Computed properties of Sr3Ag2Cd2P4 (P-3m1)

This crystal was modelled from Sr3Ag2Zn2P4 (P-3m1; itself a constructed crystal) by replacing Zn by Cd.

We optimised the atoms and lattice with plane-wave PBEsol in our DFT code, keeping the symmetry. For comparison we relaxed it with the hybrid HSE06 (our DFT code), the machine-learned potential PET-OMat-S and r2SCAN (our DFT code).

Computing times, on virtual CPUs of a shared AMD EPYC server
Method | k-points | One run
PBEsol (our DFT code) | 9×9×2 | 30 s on 1 CPU
r2SCAN (our DFT code) | 9×9×2 | 40 s on 1 CPU
rMS-RPBEl (VASP) | 9×9×2 | not given
HSEsol (VASP) | 5×5×1 | not given
HSE06 (our DFT code) | 9×9×2 | 41 s on 8 CPUs
PET-OMat-S | n/a | under 1 s on 1 CPU
One run is the wall time to compute the 11-atom cell from scratch, at fixed geometry with those k-points, plus any analysis of its bands, orbitals and charges, which differs between methods.

The formation energy's elemental references include orthorhombic P.

The crystal is trigonal (P-3m1). Its primitive cell in extended XYZ format, in Å:
11
Lattice="4.3369 0 0 -2.1685 3.7559 0 0 0 15.3872" pbc="T T T"
P 0 2.504 5.925
P 2.168 1.252 9.462
P 0 2.504 13.33
P 2.168 1.252 2.057
Cd 0 2.504 8.666
Cd 2.168 1.252 6.722
Sr 0 0 0
Sr 0 0 4.126
Sr 0 0 11.261
Ag 0 2.504 2.084
Ag 2.168 1.252 13.304

At 0 K, PBEsol finds no imaginary vibration at the zone centre.

Property | PBEsol | HSE06 | PET-OMat-S | r2SCAN
Band gap (eV) | 0.02 | 0.70 | n/a | 0.32
Formation energy (eV/atom) | −0.720 | −0.780 | −0.694 | −0.830
Volume per atom (Å³) | 22.79 | 23.69 | 24.06 | 23.64
Bulk modulus (GPa) | 62 | 59 | 55 | 61
Harmonic-mean electron mass (m_e) | n/a | n/a | n/a | 0.191
Harmonic-mean hole mass (m_e) | n/a | n/a | n/a | 0.14
Shear modulus (GPa) | 38 | 38 | 33 | 38
Debye temperature from elasticity (K) | 308 | 309 | 287 | 310
Highest TO phonon at Γ (cm⁻¹) | 257 | 261 | 248 | 261

The PBEsol gap is so narrow that the bands may be crossed or inverted.